Relaxed structures from a DFT study of a Ga dangling bond (backed by two As and one O) near the interface of Al2O3 on cation-terminated In0.5Ga0.5As(001)

They can include metastable forms and reference structures, such as a clean host or a free molecule. Learned potentials proposed many of the starting structures, and made any amorphous part.

A periodic cell (Al58As48Ga28HIn28O98, net moment 1 μB), relaxed in r2SCAN:
261
Lattice="11.849 0 0 0 11.7451 0 0.4268 0.5867 31.418" pbc="T T T"
In 6.567 5.638 0.01
In 0.455 0.104 0.087
Ga 9.099 3.135 0.123
Ga 2.553 3.381 0.138
O 7.898 10.587 0.132
In 11.457 6.549 0.256
In 6.155 0.045 0.474
Ga 2.917 9.162 0.86
Ga 8.996 9.262 0.853
As 4.429 4.7 1.437
As 7.672 1.796 1.671
As 10.26 4.706 1.685
As 1.702 1.676 1.806
As 1.57 7.441 1.818
As 7.552 7.471 1.755
As 10.565 10.76 1.899
As 4.434 10.621 2.014
In 0.065 3.21 3.134
In 5.951 3.27 3.069
Ga 9.046 0.356 3.238
Ga 3.157 6.06 3.162
Ga 8.895 6.077 3.261
In 6.015 8.958 3.297
In 0.114 9.091 3.316
Ga 3.022 0.353 3.392
As 1.721 4.634 4.624
As 7.656 10.537 4.632
As 4.483 1.804 4.711
As 10.329 1.832 4.728
As 7.537 4.626 4.705
As 4.352 7.584 4.74
As 10.319 7.569 4.684
As 1.708 10.542 4.791
In 6.057 0.25 6.135
In 0.128 6.123 6.118
Ga 8.982 9.074 6.14
In 11.915 0.304 6.169
Ga 3.061 3.219 6.157
Ga 8.945 3.229 6.194
In 5.996 6.137 6.179
Ga 3.057 9.084 6.233
As 1.696 1.755 7.63
As 4.403 4.672 7.65
As 10.352 4.687 7.621
As 1.677 7.601 7.648
As 7.607 7.628 7.623
As 10.329 10.546 7.621
As 4.444 10.564 7.646
As 7.613 1.728 7.651
Ga 3.061 0.285 9.092
Ga 8.982 0.26 9.105
In 6.013 3.208 9.112
In 11.935 3.209 9.107
Ga 3.047 6.137 9.1
Ga 8.993 6.163 9.074
In 6.015 9.082 9.121
In 11.915 9.077 9.098
As 1.669 10.561 10.544
As 4.413 1.747 10.579
As 10.351 1.722 10.58
As 1.668 4.707 10.571
As 7.63 4.704 10.55
As 4.424 7.578 10.573
As 10.345 7.593 10.585
As 7.622 10.542 10.582
In 6.056 0.31 12.036
Ga 3.037 3.238 12.001
Ga 8.996 3.238 12.009
Ga 3.011 9.05 11.966
Ga 8.968 9.047 12.035
In 11.944 0.258 12.075
In 6.053 6.15 12.075
In 11.944 6.15 12.094
As 4.4 10.511 13.359
As 1.662 1.828 13.485
As 7.638 1.824 13.493
As 4.42 4.664 13.49
As 10.32 10.492 13.502
As 10.363 4.646 13.553
As 7.658 7.595 13.581
As 1.674 7.658 13.553
Ga 3.079 0.281 14.745
Ga 8.999 0.304 14.89
Ga 3.062 6.134 14.932
In 5.992 9.147 14.898
In 5.975 3.204 15.012
In 11.939 3.223 15.11
Ga 9.023 6.074 15.067
In 11.813 9.002 15.071
As 1.616 10.714 16.209
As 4.504 1.478 16.331
As 7.468 10.777 16.304
As 4.504 7.573 16.384
As 10.376 1.588 16.501
As 7.651 4.551 16.531
As 1.779 4.722 16.486
As 10.386 7.446 16.684
Ga 2.908 9.068 17.407
Ga 8.767 9.127 17.496
Ga 3.082 2.922 17.623
In 6.426 6.456 17.793
In 0.437 0.494 18.022
Ga 8.887 2.831 18.004
O 1.536 8.015 18.151
In 6.095 0.406 18.277
In 0.504 6.2 18.302
O 7.389 8.177 18.388
O 1.634 2.136 18.581
O 7.863 1.506 18.926
O 4.352 3.344 18.939
H 9.654 3.717 19.021
O 2.827 10.037 19.088
O 8.765 10.18 19.121
O 3.391 6.036 19.508
O 4.35 0.714 19.599
Al 1.371 8.998 19.588
O 5.744 10.262 19.671
O 0.753 4.64 19.763
Al 4.601 4.851 19.781
O 6.092 5.844 19.79
Al 7.239 9.312 19.756
O 11.52 9.35 19.833
O 11.684 11.776 19.956
Al 1.177 2.97 20.066
Al 10.214 10.657 20.124
Al 4.06 10.8 20.141
O 11.82 6.976 20.473
Al 4.4 2.259 20.571
Al 8.039 1.487 20.746
O 11.493 2.516 20.814
O 6.301 2.216 20.899
O 2.293 8.332 20.947
Al 3.129 6.827 20.993
O 9.604 0.506 21.115
O 2.626 2.942 21.085
Al 0.493 5.528 21.248
O 7.226 8.225 21.193
Al 11.035 8.357 21.336
O 4.781 4.039 21.371
Al 6.231 6.727 21.357
O 9.621 9.561 21.416
O 8.595 3.11 21.5
Al 11.454 0.86 21.631
O 3.224 10.629 21.799
Al 10.325 3.298 21.936
Al 6.739 3.702 21.907
O 7.372 11.936 21.919
O 2.159 5.674 21.993
O 4.584 6.941 21.985
O 4.332 1.213 22.172
O 10.992 4.92 22.229
O 1.28 0.933 22.385
Al 3.105 4.089 22.432
O 6.96 5.451 22.356
O 9.925 7.405 22.468
Al 8.524 8.568 22.494
O 0.369 9.065 22.523
Al 2.188 9.259 22.467
Al 6.013 1.1 22.607
Al 9.009 11.5 22.802
Al 2.904 12.115 22.816
O 10.892 11.456 23.034
O 11.041 2.325 23.242
O 6.549 2.708 23.359
Al 10.313 6.04 23.484
O 1.638 3.756 23.604
O 2.913 8.109 23.633
O 4.192 4.755 23.698
O 8.577 9.975 23.67
Al 1.073 2.069 23.787
Al 3.84 6.567 23.798
O 7.629 7.699 23.828
Al 11.838 10.237 23.817
O 8.86 1.174 23.949
Al 7.305 5.998 24.042
O 1.824 10.343 24.068
O 8.983 5.185 24.235
O 6.19 0.471 24.38
O 2.828 1.296 24.357
O 11.79 6.369 24.431
Al 7.355 1.785 24.603
Al 1.22 5.115 24.725
O 5.311 6.813 24.735
Al 10.342 1.675 24.887
Al 8.199 8.948 25.095
Al 2.433 8.989 25.096
O 12.121 1.456 25.23
Al 5.072 4.659 25.244
O 6.832 4.791 25.247
O 11.05 9.562 25.236
O 2.666 5.948 25.254
O 6.376 9.554 25.392
O 9.499 7.571 25.545
Al 8.566 4.144 25.703
Al 11.434 7.777 25.695
O 10.264 3.354 25.767
Al 3.72 1.471 25.879
Al 5.423 8.164 25.894
Al 6.097 11.233 25.859
O 4.662 3.029 25.978
O 7.855 2.524 26.072
O 1.275 8.319 26.211
O 3.757 8.765 26.219
O 9.779 0.5 26.27
O 1.071 4.305 26.307
O 4.595 11.819 26.552
O 8.616 9.704 26.694
Al 10.311 10.506 26.701
Al 0.765 1.05 26.838
O 4.569 5.363 26.909
Al 2.655 5.115 27.02
O 11.169 6.575 27.037
Al 9.405 6.653 27.047
O 2.417 1.507 27.122
Al 11.444 3.665 27.07
O 6.601 7.474 27.076
O 12.126 11.176 27.061
O 8.763 5.037 27.249
O 6.965 12.06 27.21
Al 8.485 1.269 27.36
Al 2.626 8.101 27.6
Al 4.897 3.669 27.745
O 11.588 2.077 27.875
O 1.943 6.454 27.983
Al 7.652 8.834 28.033
Al 5.635 6.336 28.129
O 3.143 3.825 28.223
O 10.84 9.463 28.22
Al 12.128 6.208 28.437
O 4.191 7.56 28.408
O 6.075 9.712 28.434
Al 5.435 12.114 28.368
O 4.937 2.109 28.517
O 8.856 2.655 28.532
O 6.313 4.613 28.472
O 8.889 7.462 28.459
Al 12.233 10.425 28.624
Al 3.098 1.964 28.749
Al 8.061 4.214 28.718
O 11.735 4.502 28.659
O 1.98 9.529 28.69
O 9.252 12.035 28.814
O 3.716 11.913 29.145
Al 10.552 1.427 29.215
Al 5.214 8.569 29.431
Al 10.012 8.47 29.464
O 8.451 9.491 29.523
O 6.217 7.122 29.74
O 11.449 7.184 29.666
O 11.786 11.804 29.71
Al 3.038 10.479 29.768
Al 8.091 11.149 29.792
O 6.534 12.019 29.841
O 1.786 2.218 29.96
Al 0.591 3.551 30.003
O 8.364 4.745 30.429
O 10.89 2.674 30.567
O 4.197 9.388 30.583
O 1.352 4.742 31.046
O 10.474 8.793 31.185
O 2.146 10.78 31.251

A periodic cell (Al58As48Ga28HIn28O98, charge +1), relaxed in HSE06:
261
Lattice="11.849 0 0 0 11.7451 0 0.4268 0.5867 31.418" pbc="T T T"
In 0.451 0.098 0.032
Ga 9.115 3.133 0.098
O 7.851 10.561 0.118
In 11.402 6.608 0.27
In 6.148 0.036 0.467
Ga 2.391 3.519 0.645
Ga 2.914 9.169 0.831
Ga 8.954 9.257 0.829
As 4.421 4.732 1.451
As 7.654 1.8 1.648
As 10.257 4.709 1.675
As 7.521 7.442 1.769
As 1.534 7.473 1.808
As 1.589 1.604 1.89
As 10.547 10.759 1.872
As 4.423 10.623 2.006
In 5.93 3.231 3.078
Ga 9.012 0.342 3.218
In 11.821 3.213 3.216
Ga 3.056 6.068 3.179
Ga 8.884 6.056 3.267
In 5.98 8.953 3.297
In 0.074 9.103 3.321
Ga 3.037 0.323 3.436
As 1.675 4.621 4.646
As 7.631 10.519 4.623
As 4.473 1.796 4.733
As 7.505 4.612 4.694
As 4.332 7.548 4.717
As 10.3 7.561 4.681
As 10.278 1.786 4.754
As 1.676 10.53 4.796
In 6.045 0.226 6.147
In 0.087 6.122 6.141
Ga 8.958 9.061 6.145
In 11.896 0.286 6.197
Ga 3.04 3.21 6.182
Ga 8.901 3.212 6.209
In 5.975 6.119 6.187
Ga 3.025 9.052 6.229
As 1.669 1.746 7.639
As 10.323 4.669 7.621
As 7.578 7.616 7.62
As 4.425 10.534 7.631
As 10.308 10.527 7.626
As 7.579 1.711 7.662
As 4.389 4.663 7.657
As 1.648 7.586 7.654
Ga 8.964 0.247 9.119
Ga 3.041 0.261 9.094
In 5.989 3.196 9.128
In 11.909 3.202 9.119
Ga 3.029 6.129 9.114
Ga 8.966 6.15 9.082
In 5.994 9.069 9.129
In 11.895 9.068 9.113
As 1.648 10.549 10.549
As 4.396 1.726 10.575
As 10.337 1.709 10.584
As 1.644 4.696 10.573
As 7.605 4.692 10.556
As 4.412 7.568 10.579
As 10.329 7.578 10.583
As 7.598 10.53 10.584
In 6.039 0.299 12.044
Ga 3.018 3.222 12.005
Ga 8.98 3.227 12.018
Ga 2.997 9.041 11.979
Ga 8.951 9.036 12.04
In 11.931 0.252 12.085
In 6.038 6.141 12.086
In 11.929 6.145 12.101
As 4.39 10.505 13.368
As 1.644 1.817 13.494
As 7.617 1.812 13.497
As 4.408 4.65 13.488
As 10.31 10.484 13.501
As 10.353 4.64 13.55
As 1.657 7.649 13.557
As 7.64 7.587 13.584
Ga 3.07 12.02 14.764
Ga 8.988 0.294 14.896
Ga 3.053 6.124 14.938
In 5.984 9.144 14.904
In 5.963 3.198 15.015
In 11.927 3.225 15.11
Ga 9.015 6.067 15.072
In 11.806 9.005 15.073
As 1.6 10.71 16.224
As 4.507 1.474 16.342
As 7.46 10.763 16.314
As 4.502 7.566 16.381
As 10.366 1.596 16.494
As 7.635 4.55 16.528
As 1.768 4.711 16.491
As 10.39 7.438 16.678
Ga 2.905 9.06 17.415
Ga 8.765 9.108 17.502
Ga 3.08 2.915 17.641
In 6.418 6.452 17.801
In 0.421 0.511 18.016
Ga 8.868 2.826 18.01
O 1.536 8.008 18.161
In 6.1 0.395 18.285
In 0.508 6.199 18.304
O 7.383 8.165 18.391
O 1.628 2.134 18.59
O 7.851 1.501 18.936
O 4.348 3.341 18.954
H 9.638 3.721 19.022
O 2.844 10.023 19.092
O 8.773 10.158 19.122
O 3.396 6.03 19.522
O 4.37 0.71 19.606
Al 1.383 8.99 19.597
O 5.757 10.265 19.675
O 0.75 4.637 19.764
Al 4.599 4.845 19.798
O 6.088 5.838 19.79
Al 7.243 9.301 19.757
O 11.539 9.354 19.85
O 11.665 11.78 19.936
Al 1.182 2.971 20.076
Al 10.217 10.644 20.128
Al 4.071 10.797 20.145
O 11.827 6.973 20.47
Al 4.408 2.257 20.582
Al 8.044 1.487 20.756
O 11.501 2.51 20.825
O 6.308 2.22 20.914
Al 3.134 6.822 21.003
O 2.307 8.33 20.953
O 9.604 0.498 21.119
O 2.631 2.944 21.094
Al 0.498 5.528 21.246
O 7.23 8.216 21.195
Al 11.047 8.352 21.339
O 4.786 4.035 21.384
Al 6.235 6.719 21.355
O 9.629 9.544 21.411
O 8.605 3.108 21.503
Al 11.458 0.849 21.616
O 3.227 10.635 21.797
Al 10.333 3.295 21.94
Al 6.751 3.7 21.913
O 7.383 11.952 21.941
O 2.16 5.672 21.998
O 4.591 6.936 21.989
O 4.343 1.212 22.18
O 11.001 4.919 22.23
O 1.281 0.935 22.385
Al 3.11 4.094 22.436
O 6.972 5.45 22.356
O 9.936 7.401 22.472
Al 8.534 8.561 22.49
O 0.38 9.057 22.524
Al 2.197 9.262 22.466
Al 6.023 1.113 22.617
Al 9.019 11.507 22.807
Al 2.907 12.122 22.813
O 10.904 11.453 23.022
O 11.045 2.341 23.257
O 6.568 2.714 23.368
Al 10.328 6.038 23.483
O 1.65 3.758 23.613
O 2.924 8.109 23.628
O 4.195 4.765 23.702
O 8.588 9.973 23.661
Al 1.068 2.077 23.777
Al 3.851 6.573 23.794
O 7.638 7.7 23.835
Al 11.847 10.234 23.805
O 8.882 1.171 23.969
Al 7.329 5.996 24.037
O 1.829 10.339 24.061
O 8.998 5.19 24.242
O 6.205 0.486 24.395
O 2.832 1.293 24.358
O 11.797 6.367 24.44
Al 7.377 1.791 24.604
Al 1.235 5.122 24.725
O 5.309 6.817 24.748
Al 10.353 1.701 24.901
Al 2.437 8.988 25.083
Al 8.212 8.955 25.088
O 12.128 1.483 25.233
Al 5.078 4.687 25.245
O 6.842 4.804 25.247
O 11.065 9.567 25.231
O 2.678 5.953 25.261
O 6.388 9.571 25.406
O 9.513 7.581 25.55
Al 8.578 4.156 25.708
Al 11.442 7.779 25.691
O 10.277 3.375 25.794
Al 3.727 1.491 25.872
Al 5.43 8.179 25.889
Al 6.112 11.252 25.87
O 4.657 3.055 25.988
O 7.874 2.534 26.073
O 1.284 8.323 26.206
O 3.762 8.785 26.206
O 9.799 0.519 26.293
O 1.082 4.329 26.315
O 4.62 11.86 26.566
O 8.633 9.717 26.683
Al 10.329 10.517 26.681
Al 0.773 1.072 26.832
O 4.573 5.377 26.919
Al 2.659 5.131 27.021
O 11.175 6.583 27.047
Al 9.413 6.667 27.045
O 12.138 11.196 27.042
O 2.427 1.52 27.121
Al 11.467 3.691 27.085
O 6.607 7.494 27.08
O 6.98 12.079 27.227
O 8.763 5.057 27.252
Al 8.501 1.288 27.364
Al 2.636 8.118 27.58
Al 4.89 3.691 27.742
O 11.617 2.105 27.886
O 1.96 6.478 27.988
Al 7.668 8.852 28.016
Al 5.638 6.352 28.115
O 3.141 3.844 28.238
O 10.859 9.479 28.207
Al 12.147 6.234 28.438
O 4.203 7.587 28.389
Al 5.44 12.161 28.36
O 4.937 2.147 28.543
O 8.882 2.683 28.536
O 6.314 4.629 28.476
O 8.896 7.474 28.46
O 6.111 9.724 28.457
Al 0.4 10.444 28.595
Al 3.105 1.976 28.741
Al 8.06 4.227 28.704
O 11.8 4.521 28.689
O 1.991 9.553 28.671
O 9.245 12.074 28.84
O 3.733 11.93 29.135
Al 10.555 1.461 29.2
Al 10.023 8.491 29.44
Al 5.222 8.583 29.415
O 8.477 9.514 29.5
O 6.196 7.121 29.744
O 11.47 7.205 29.675
Al 3.053 10.496 29.742
O 11.788 11.818 29.683
Al 8.067 11.16 29.765
O 6.525 12.052 29.843
O 1.832 2.204 29.994
Al 0.668 3.55 30.01
O 8.357 4.751 30.428
O 10.927 2.695 30.567
O 4.197 9.396 30.568
O 1.425 4.721 31.097
O 10.438 8.784 31.181
O 2.159 10.8 31.228
In 7.042 6.249 31.376

A periodic cell (Al58As48Ga28HIn28O98, net moment 1 μB), relaxed in HSE06:
261
Lattice="11.849 0 0 0 11.7451 0 0.4268 0.5867 31.418" pbc="T T T"
In 6.534 5.637 0.019
In 0.466 0.088 0.097
Ga 9.08 3.132 0.106
Ga 2.544 3.371 0.121
O 7.877 10.569 0.124
In 11.437 6.545 0.255
In 6.153 0.029 0.478
Ga 2.917 9.152 0.841
Ga 8.975 9.247 0.84
As 4.429 4.68 1.455
As 7.662 1.787 1.669
As 10.255 4.695 1.68
As 1.695 1.671 1.805
As 1.557 7.44 1.812
As 7.538 7.456 1.761
As 10.557 10.742 1.89
As 4.434 10.605 2.014
In 0.057 3.202 3.131
In 5.954 3.257 3.078
Ga 9.043 0.348 3.232
Ga 3.149 6.055 3.158
Ga 8.894 6.066 3.26
In 6.01 8.948 3.301
In 0.107 9.085 3.314
Ga 3.019 0.343 3.388
As 1.71 4.628 4.62
As 7.648 10.529 4.632
As 4.482 1.793 4.712
As 10.33 1.822 4.726
As 7.534 4.617 4.708
As 4.35 7.573 4.739
As 10.32 7.561 4.684
As 1.698 10.535 4.788
In 6.053 0.242 6.134
In 0.124 6.115 6.116
Ga 8.979 9.067 6.14
In 11.912 0.296 6.168
Ga 3.055 3.212 6.155
Ga 8.943 3.22 6.196
In 5.991 6.128 6.178
Ga 3.05 9.075 6.232
As 1.687 1.749 7.63
As 4.403 4.664 7.649
As 10.354 4.68 7.622
As 1.668 7.593 7.648
As 7.598 7.62 7.622
As 10.33 10.54 7.621
As 4.444 10.555 7.643
As 7.604 1.72 7.652
Ga 3.057 0.277 9.091
Ga 8.979 0.253 9.105
In 6.008 3.202 9.11
In 11.932 3.204 9.107
Ga 3.044 6.132 9.101
Ga 8.988 6.156 9.074
In 6.012 9.075 9.119
In 11.913 9.072 9.097
As 1.662 10.555 10.545
As 4.413 1.74 10.576
As 10.352 1.717 10.58
As 1.661 4.7 10.572
As 7.621 4.697 10.551
As 4.425 7.574 10.575
As 10.345 7.589 10.583
As 7.613 10.536 10.582
In 6.05 0.304 12.034
Ga 3.033 3.23 12.002
Ga 8.992 3.232 12.009
Ga 3.009 9.046 11.97
Ga 8.964 9.043 12.035
In 11.942 0.256 12.074
In 6.051 6.146 12.074
In 11.942 6.149 12.091
As 4.399 10.511 13.365
As 1.655 1.82 13.491
As 7.628 1.816 13.494
As 10.363 4.647 13.547
As 4.42 4.66 13.489
As 10.32 10.492 13.501
As 7.65 7.591 13.581
As 1.667 7.653 13.555
Ga 3.077 0.277 14.76
Ga 8.994 0.298 14.893
Ga 3.06 6.128 14.934
In 5.991 9.146 14.897
In 5.973 3.202 15.008
In 11.935 3.228 15.101
Ga 9.022 6.072 15.066
In 11.814 9.008 15.066
As 1.605 10.713 16.224
As 4.512 1.481 16.34
As 7.464 10.766 16.312
As 4.506 7.572 16.38
As 10.371 1.602 16.493
As 7.641 4.553 16.528
As 1.772 4.715 16.489
As 10.395 7.444 16.677
Ga 2.906 9.06 17.415
Ga 8.768 9.111 17.5
Ga 3.08 2.92 17.638
In 6.419 6.454 17.799
In 0.42 0.514 18.014
Ga 8.871 2.83 18.008
O 1.537 8.008 18.163
In 6.099 0.399 18.278
In 0.506 6.199 18.301
O 7.387 8.166 18.39
O 1.629 2.137 18.589
O 7.852 1.503 18.933
O 4.348 3.342 18.953
H 9.638 3.721 19.026
O 2.845 10.021 19.094
O 8.775 10.16 19.122
O 3.393 6.028 19.523
O 4.368 0.71 19.604
Al 1.383 8.99 19.598
O 5.756 10.263 19.674
O 0.744 4.639 19.764
Al 4.598 4.845 19.798
O 6.086 5.839 19.789
Al 7.244 9.303 19.756
O 11.54 9.356 19.854
O 11.665 11.783 19.936
Al 1.18 2.973 20.074
Al 10.218 10.647 20.129
Al 4.071 10.797 20.145
O 11.822 6.973 20.471
Al 4.407 2.256 20.58
Al 8.041 1.486 20.753
O 11.499 2.512 20.823
O 6.305 2.219 20.908
Al 3.129 6.819 21.004
O 2.303 8.328 20.955
O 9.602 0.498 21.116
O 2.629 2.944 21.092
Al 0.489 5.527 21.248
O 7.227 8.215 21.192
Al 11.045 8.352 21.341
O 4.784 4.032 21.383
Al 6.232 6.718 21.356
O 9.625 9.545 21.41
O 8.602 3.105 21.502
Al 11.455 0.852 21.622
O 3.226 10.633 21.797
Al 10.33 3.293 21.942
Al 6.746 3.696 21.914
O 7.379 11.944 21.929
O 2.153 5.67 21.996
O 4.587 6.934 21.987
O 4.341 1.208 22.176
O 10.992 4.917 22.232
O 1.281 0.933 22.384
Al 3.103 4.092 22.437
O 6.966 5.446 22.355
O 9.931 7.399 22.468
Al 8.529 8.559 22.49
O 0.378 9.054 22.528
Al 2.194 9.261 22.469
Al 6.02 1.102 22.615
Al 9.017 11.498 22.802
Al 2.905 12.119 22.815
O 10.903 11.445 23.016
O 11.043 2.328 23.25
O 6.563 2.702 23.362
Al 10.316 6.04 23.488
O 1.642 3.754 23.608
O 2.922 8.109 23.628
O 4.191 4.763 23.7
O 8.584 9.969 23.659
Al 1.068 2.07 23.783
Al 3.845 6.57 23.8
O 7.633 7.698 23.829
Al 11.844 10.232 23.81
O 8.879 1.162 23.956
Al 7.315 5.996 24.039
O 1.829 10.338 24.061
O 8.986 5.189 24.24
O 6.204 0.472 24.387
O 2.829 1.292 24.358
O 11.791 6.367 24.434
Al 7.374 1.778 24.597
Al 1.223 5.118 24.723
O 5.31 6.82 24.741
Al 10.343 1.689 24.902
Al 2.436 8.985 25.087
Al 8.206 8.952 25.09
O 12.121 1.469 25.233
Al 5.071 4.676 25.246
O 6.832 4.796 25.241
O 11.06 9.569 25.235
O 2.667 5.95 25.251
O 6.384 9.563 25.401
O 9.507 7.578 25.54
Al 8.566 4.151 25.71
Al 11.437 7.782 25.692
O 10.267 3.366 25.778
Al 3.722 1.485 25.878
Al 5.428 8.172 25.896
Al 6.108 11.243 25.872
O 4.652 3.047 25.979
O 7.868 2.527 26.056
O 1.28 8.323 26.203
O 3.759 8.775 26.208
O 9.786 0.513 26.287
O 1.069 4.319 26.306
O 4.611 11.846 26.557
O 8.628 9.712 26.683
Al 10.32 10.515 26.697
Al 0.767 1.064 26.836
O 4.564 5.377 26.907
Al 2.652 5.127 27.014
O 11.17 6.589 27.038
Al 9.407 6.666 27.043
O 2.419 1.515 27.119
Al 11.449 3.676 27.073
O 6.604 7.483 27.078
O 12.129 11.191 27.058
O 8.752 5.058 27.248
O 6.974 12.075 27.222
Al 8.491 1.293 27.371
Al 2.631 8.112 27.589
Al 4.885 3.688 27.74
O 11.594 2.089 27.88
O 1.947 6.469 27.978
Al 7.665 8.847 28.025
Al 5.633 6.349 28.125
O 3.136 3.84 28.216
O 10.852 9.478 28.217
Al 12.134 6.219 28.433
O 4.197 7.577 28.393
O 6.098 9.712 28.44
Al 5.438 12.153 28.369
O 4.93 2.136 28.521
O 8.817 2.682 28.522
O 6.299 4.631 28.468
O 8.896 7.477 28.454
Al 0.398 10.434 28.613
Al 3.095 1.98 28.744
Al 8.041 4.235 28.716
O 11.738 4.514 28.656
O 1.992 9.547 28.674
O 9.254 12.069 28.836
O 3.725 11.931 29.138
Al 10.586 1.412 29.223
Al 5.222 8.575 29.419
Al 10.022 8.481 29.454
O 8.472 9.514 29.502
O 6.201 7.12 29.748
O 11.467 7.199 29.664
O 11.806 11.805 29.711
Al 3.052 10.493 29.752
Al 8.081 11.162 29.781
O 6.53 12.038 29.845
O 1.786 2.227 29.957
Al 0.585 3.552 29.998
O 8.334 4.752 30.436
O 10.88 2.68 30.554
O 4.2 9.393 30.566
O 1.343 4.734 31.046
O 10.455 8.771 31.185
O 2.161 10.785 31.236
